Relaxed structures from a DFT study of interstitial Cl in amorphous InGaZnO4

They can include metastable forms and reference structures, such as a clean host or a free molecule. Learned potentials proposed many of the starting structures, and made any amorphous part.

A periodic cell (ClGa24In24O96Zn24, charge -1), relaxed in r2SCAN:
169
Lattice="12.9229 0 0 0 12.9229 0 0 0 12.9229" pbc="T T T"
O 5.852 0.73 0.098
O 8.566 8.393 0.088
O 9.627 2.787 0.245
Ga 7.095 4.988 0.21
Ga 12.797 10.849 0.258
O 1.489 3.875 0.595
In 3.838 0.494 0.688
O 8.884 5.477 0.655
O 11.414 9.782 0.715
O 0.073 6.086 0.858
Ga 9.74 7.088 0.904
O 11.018 0.219 0.967
O 6.511 10.491 1.048
Ga 3.243 4.248 1.144
O 4.823 8.039 1.298
O 3.446 11.092 1.297
In 6.892 8.467 1.364
O 8.139 12.911 1.417
Ga 0.041 0.716 1.59
O 12.139 2.488 1.69
O 6.931 3.78 1.659
O 0.367 11.777 1.691
Zn 6.657 1.143 1.831
O 2.041 0.881 1.888
Ga 1.356 6.973 1.949
In 9.225 3.865 2.001
O 2.837 5.862 2.143
Ga 5.158 11.06 2.102
In 0 4.464 2.193
Ga 9.725 0.009 2.268
O 10.379 7.704 2.481
Zn 2.123 11.827 2.534
O 5.012 12.843 2.482
O 2.127 8.571 2.559
Zn 10.945 9.579 2.59
O 3.597 3.375 2.742
O 7.318 7.172 2.836
Ga 3.951 8.378 2.837
O 10.97 4.529 3.047
O 10.316 11.443 3.213
O 9.609 1.508 3.393
O 0.239 6.471 3.366
O 12.699 0.738 3.543
Ga 6.693 3.694 3.544
O 4.881 9.893 3.474
In 2.123 2.146 3.646
O 6.516 1.833 3.67
Zn 3.725 5.13 3.766
Zn 11.16 6.44 3.778
In 11.469 2.421 3.877
O 8.427 4.252 3.899
O 0.541 3.439 3.969
O 12.29 9.753 4.088
O 5.614 4.952 4.24
Ga 6.298 6.673 4.222
Zn 1.325 9.362 4.16
Zn 5.08 0.615 4.333
O 4.514 7.355 4.258
O 1.692 11.279 4.282
In 12.438 11.883 4.512
Zn 8.162 1.305 4.742
O 7.991 9.766 4.657
O 3.268 1.01 4.835
Zn 9.208 11.234 4.78
Zn 6.031 10.166 5.007
Zn 0.974 6.388 5.141
O 2.774 5.541 5.44
O 10.313 7.565 5.369
Zn 9.233 3.961 5.62
O 1.68 8.143 5.642
Ga 8.585 8.29 5.581
O 5.082 11.999 5.551
Zn 11.582 8.984 5.67
O 12.289 5.652 5.816
O 7.1 7.206 5.783
O 8.123 12.55 5.79
O 11.048 2.911 5.887
Zn 3.509 7.404 5.887
In 2.757 12.245 5.941
O 7.792 2.709 5.986
Zn 12.883 3.86 6.038
O 10.854 11.682 6.003
O 1.738 3.004 6.421
O 0.62 12.786 6.362
Ga 2.887 4.366 6.84
Zn 10.874 6.231 6.923
O 5.963 9.845 6.934
Zn 6.463 11.989 6.91
O 2.535 10.529 7.049
O 4.548 3.752 7.302
Zn 1.303 9.11 7.309
O 12.317 9.578 7.322
O 9.605 4.816 7.37
O 8.716 8.695 7.408
In 9.395 12.421 7.512
Ga 7.612 2.192 7.688
O 4.154 7.793 7.668
Zn 4.19 9.913 7.652
In 12.349 11.693 7.722
O 2.955 0.598 7.839
In 1.002 1.562 7.768
In 6.629 8.045 7.809
O 6.236 0.953 7.885
In 10.803 2.794 8.129
O 9.236 1.445 8.164
O 12.753 3.465 8.186
In 4.445 1.972 8.345
O 2.283 5.4 8.278
O 12.018 0.844 8.507
O 11.306 7.191 8.505
Zn 5.675 4.676 8.643
O 6.88 6.146 8.593
In 10.403 9.096 8.589
O 7.627 11.805 8.618
Ga 8.457 5.056 8.839
O 10.502 11.218 8.802
O 7.33 3.558 8.853
Ga 3.018 6.999 8.895
O 1.483 8.069 9.017
Zn 0.792 4.626 9.291
O 4.254 10.913 9.324
O 0.87 11.733 9.413
Ga 12.731 7.51 9.62
Ga 6.493 12.907 9.711
In 2.929 12.51 9.773
O 9.986 3.756 9.891
O 6.327 8.662 9.909
O 1.548 1.439 10.033
O 4.651 3.525 10.02
O 4.781 0.769 10.079
Zn 8.368 10.871 10.179
O 8.929 6.077 10.31
O 4.032 6.439 10.327
O 9.113 9.084 10.294
O 11.964 9.023 10.363
In 12.618 0.431 10.5
O 12.764 5.906 10.514
Ga 5.355 10.096 10.527
Zn 0.453 10.265 10.505
O 7.416 1.189 10.738
O 1.856 4.3 10.965
Ga 3.671 4.733 10.963
In 7.751 7.584 11.024
O 6.541 11.434 11.009
In 10.704 5.392 11.145
In 8.817 2.588 11.18
O 10.671 1.218 11.304
In 5.637 2.236 11.551
O 11.987 11.651 11.656
O 7.094 3.755 11.783
O 4.237 9.387 11.805
In 1.788 2.365 11.932
In 10.395 9.235 11.945
O 3.02 12.329 11.889
O 9.143 11.316 11.969
O 12.007 4 12.096
Ga 0.6 5.173 12.242
O 1.271 10.106 12.25
Ga 10.417 12.541 12.248
O 10.782 7.136 12.295
In 4.434 7.25 12.35
Cl 1.938 7.373 12.282
O 0.151 1.252 12.523
O 6.5 6.68 12.494
Ga 3.013 10.573 12.499
O 3.706 2.419 12.685
O 4.229 5.068 12.704
Ga 11.415 2.368 12.847
Zn 7.291 11.946 12.84

A periodic cell (ClGa24In24O96Zn24, charge -1), relaxed in HSE06:
169
Lattice="12.9229 0 0 0 12.9229 0 0 0 12.9229" pbc="T T T"
O 5.835 0.74 0.091
O 8.526 8.403 0.05
Ga 7.086 4.989 0.2
Ga 12.811 10.847 0.225
O 9.626 2.806 0.252
O 1.473 3.884 0.605
In 3.83 0.49 0.668
O 8.862 5.497 0.662
O 11.416 9.798 0.672
O 0.076 6.087 0.897
Ga 9.699 7.113 0.859
O 11.012 0.223 0.966
O 6.502 10.491 1.057
Ga 3.214 4.271 1.16
O 4.818 8.025 1.296
O 3.436 11.073 1.299
In 6.874 8.475 1.352
O 8.141 12.919 1.405
Ga 0.018 0.714 1.581
O 0.37 11.786 1.647
O 12.121 2.49 1.696
O 6.941 3.796 1.656
Zn 6.648 1.128 1.823
O 2.032 0.885 1.876
In 9.224 3.893 1.989
Ga 1.335 6.962 2.005
Ga 5.141 11.056 2.1
In 12.91 4.447 2.2
O 2.812 5.857 2.182
Ga 9.72 0.019 2.263
O 10.333 7.772 2.416
Zn 2.107 11.841 2.519
O 4.991 12.839 2.463
O 2.128 8.551 2.578
Zn 10.934 9.641 2.553
O 3.578 3.378 2.738
O 7.309 7.21 2.832
Ga 3.955 8.368 2.84
O 10.965 4.555 3.038
O 10.281 11.447 3.198
O 9.619 1.495 3.407
O 0.192 6.464 3.415
O 12.67 0.717 3.531
Ga 6.706 3.687 3.531
O 4.894 9.881 3.466
In 2.124 2.136 3.62
Zn 11.104 6.499 3.646
O 6.51 1.83 3.661
Zn 3.736 5.112 3.788
In 11.467 2.407 3.878
O 8.44 4.229 3.889
O 0.537 3.413 3.963
O 12.28 9.779 4.08
O 5.634 4.953 4.215
Ga 6.302 6.676 4.212
Zn 1.324 9.386 4.156
Zn 5.062 0.608 4.318
O 4.523 7.353 4.261
O 1.684 11.3 4.276
In 12.453 11.895 4.548
Zn 8.156 1.308 4.74
O 8.024 9.754 4.678
O 3.245 0.998 4.82
Zn 9.22 11.239 4.791
Zn 6.049 10.158 5.006
Zn 0.981 6.39 5.17
O 10.351 7.511 5.335
O 2.793 5.525 5.459
O 5.095 12 5.546
Zn 9.235 3.951 5.626
O 1.687 8.16 5.625
Ga 8.615 8.259 5.561
Zn 11.624 8.939 5.648
O 7.123 7.195 5.764
O 8.136 12.555 5.797
O 11.066 2.928 5.878
Zn 3.505 7.394 5.887
In 2.753 12.249 5.944
O 7.792 2.709 5.986
O 10.865 11.725 6.006
Zn 12.903 3.815 6.066
O 12.514 5.647 6.164
O 0.627 12.773 6.38
O 1.745 2.98 6.472
Ga 2.881 4.356 6.861
Zn 10.907 6.215 6.936
O 5.97 9.83 6.932
Zn 6.473 12.009 6.904
O 2.559 10.526 7.02
O 4.539 3.731 7.317
Zn 1.315 9.116 7.299
O 12.318 9.578 7.303
O 9.615 4.814 7.377
O 8.744 8.658 7.383
In 9.404 12.44 7.509
Ga 7.616 2.2 7.687
O 4.13 7.793 7.674
Zn 4.198 9.902 7.666
In 12.347 11.684 7.73
In 1.006 1.534 7.802
In 6.66 8.05 7.789
O 2.961 0.594 7.856
O 6.242 0.967 7.891
O 9.251 1.461 8.135
In 10.806 2.802 8.148
O 12.76 3.382 8.267
O 2.312 5.378 8.315
In 4.448 1.962 8.351
O 12.019 0.806 8.521
O 11.269 7.209 8.531
Zn 5.673 4.668 8.643
O 6.873 6.151 8.556
In 10.395 9.101 8.58
O 7.639 11.829 8.617
O 7.336 3.571 8.84
Ga 8.445 5.073 8.821
O 10.49 11.205 8.771
Ga 3.01 6.998 8.904
O 1.47 8.062 9.01
Zn 0.784 4.636 9.283
O 4.239 10.895 9.342
O 0.884 11.727 9.403
Ga 12.715 7.519 9.61
Ga 6.508 12.917 9.717
In 2.939 12.504 9.783
O 9.985 3.751 9.908
O 6.347 8.669 9.889
O 4.644 3.527 10.035
O 4.791 0.764 10.072
O 1.556 1.413 10.059
Zn 8.374 10.876 10.174
O 8.904 6.067 10.311
O 4.012 6.44 10.345
O 9.115 9.085 10.285
O 11.969 9.037 10.36
In 12.625 0.436 10.502
O 12.755 5.917 10.511
Ga 5.363 10.088 10.524
Zn 0.482 10.253 10.489
O 7.417 1.21 10.733
O 1.837 4.302 10.983
Ga 3.651 4.732 10.968
In 7.744 7.587 11.013
O 6.548 11.43 10.999
In 10.702 5.406 11.112
In 8.812 2.601 11.198
O 10.672 1.232 11.315
In 5.627 2.233 11.548
O 12.004 11.677 11.645
O 7.083 3.741 11.794
O 4.256 9.373 11.809
In 1.776 2.38 11.935
In 10.399 9.236 11.918
O 3.047 12.305 11.888
O 9.161 11.328 11.956
O 11.982 4.041 12.121
O 1.287 10.099 12.235
Ga 10.432 12.551 12.244
Ga 0.586 5.19 12.257
O 10.755 7.142 12.268
Cl 1.929 7.358 12.299
In 4.422 7.238 12.354
O 0.139 1.284 12.521
O 6.484 6.668 12.47
Ga 3.028 10.556 12.499
O 3.687 2.399 12.666
O 4.198 5.066 12.715
Ga 11.411 2.39 12.843
Zn 7.304 11.928 12.841
